Relaxed surfaces of Ge2TeSe (R3m)

Miller indices refer to the conventional cell with roughly a = 4.0 Å, c = 21.0 Å. A slab's termination, or an adsorbate's site, needn't be the most stable one. Unless it was free, the lattice is the bulk crystal's, which may come from another functional.

A (10-14) slab (10 Ge, 5 Se and 5 Te atoms), relaxed in r2SCAN+rVV10 with the first 4 atoms held:
20
Lattice="4.0483 0 0 0 8.4624 0 0 0 26.2239" pbc="T T F"
Ge 0 0.522 12.975
Ge 0 4.598 13.078
Se 2.024 2.224 13.249
Te 2.024 6.507 13.215
Te 2.024 2.233 7.366
Ge 0 4.838 7.45
Ge 0 0.378 7.54
Se 2.024 6.439 7.484
Se 0 0.087 10.133
Ge 2.024 6.817 10.142
Ge 2.024 2.44 10.195
Te 0 4.375 10.21
Te 0 0.1 16.058
Se 0 4.282 16.138
Ge 2.024 2.559 16.201
Ge 2.024 6.627 16.233
Ge 0 4.692 18.695
Ge 0 0.337 18.829
Se 2.024 6.335 18.814
Te 2.024 2.185 19.028

A (11-20) slab (14 Ge, 7 Se and 7 Te atoms), relaxed in r2SCAN+rVV10:
28
Lattice="7.0119 0 0 2.3373 7.0542 0 0 0 26.4049" pbc="T T F"
Te 9.296 7.01 7.048
Ge 2.541 2.145 7.313
Se 4.579 3.454 7.273
Ge 7.181 5.391 7.282
Ge 5.907 1.984 8.893
Se 8.117 3.554 9
Ge 3.49 5.445 8.985
Te 3.463 0.016 9.062
Ge 7.059 5.597 11.231
Te 9.281 7.047 11.179
Ge 2.426 2.248 11.299
Se 4.555 3.473 11.251
Te 3.414 0.097 13.202
Ge 5.804 2.147 13.202
Se 8.108 3.572 13.202
Ge 3.486 5.457 13.202
Ge 2.426 2.248 15.105
Se 4.555 3.473 15.154
Ge 7.059 5.597 15.173
Te 9.281 7.047 15.226
Te 3.463 0.016 17.343
Se 8.117 3.554 17.405
Ge 3.49 5.445 17.419
Ge 5.907 1.984 17.512
Ge 2.541 2.145 19.092
Se 4.579 3.454 19.132
Ge 7.181 5.391 19.123
Te 9.296 7.01 19.357

A (10-17) slab (14 Ge, 7 Se and 7 Te atoms), relaxed in r2SCAN+rVV10 with the first 12 atoms held:
28
Lattice="4.0483 0 0 -2.0241 10.8019 0 0 0 29.4796" pbc="T T F"
Se 2.024 1.363 11.709
Ge 2.024 10.452 11.906
Te 0 8.132 12.807
Ge 2.024 6.257 13.191
Se 0 4.018 13.999
Ge 2.024 2.305 14.195
Te 2.024 10.787 15.096
Ge 0 8.912 15.481
Se 2.024 6.673 16.288
Ge 0 4.96 16.485
Te 2.024 2.64 17.386
Ge 0 0.766 17.77
Se 0 7.014 7.3
Ge 2.024 5.439 7.586
Te 0 2.698 8.287
Ge 2.024 0.99 9.029
Se 2.024 9.507 9.446
Ge 0 7.88 9.725
Te 2.024 5.502 10.419
Ge 0 3.644 10.876
Se 0 9.356 18.548
Ge 2.024 7.683 18.981
Te 0 5.321 19.537
Ge 2.024 3.425 20.022
Se 0 1.218 20.604
Ge 0 10.426 20.899
Te 2.024 8.011 21.92
Ge 0 6.189 22.18

A (1 0 -1 10) slab (14 Ge, 7 Se and 7 Te atoms), relaxed in r2SCAN+rVV10 with the first 12 atoms held:
28
Lattice="4.0483 0 0 0 13.6504 0 0 0 25.8241" pbc="T T F"
Te 0 5.991 10.754
Se 2.024 12.784 10.807
Ge 0 11.129 11.288
Ge 2.024 4.208 11.447
Se 0 2.136 12.618
Te 2.024 8.993 12.565
Ge 2.024 0.48 13.1
Ge 0 7.209 13.259
Se 2.024 5.137 14.43
Te 0 11.994 14.377
Ge 0 3.481 14.911
Ge 2.024 10.211 15.071
Te 0 0.015 7.271
Se 2.024 7.021 7.366
Ge 0 5.523 7.918
Ge 2.024 12.073 8.192
Te 2.024 3.034 8.964
Se 0 9.819 9.07
Ge 2.024 8.251 9.614
Ge 0 1.323 9.695
Se 0 8.075 16.042
Te 2.024 1.324 16.082
Ge 2.024 6.409 16.637
Ge 0 13.187 16.832
Se 2.024 10.854 17.89
Te 0 4.361 18.031
Ge 0 9.315 18.353
Ge 2.024 2.609 18.55
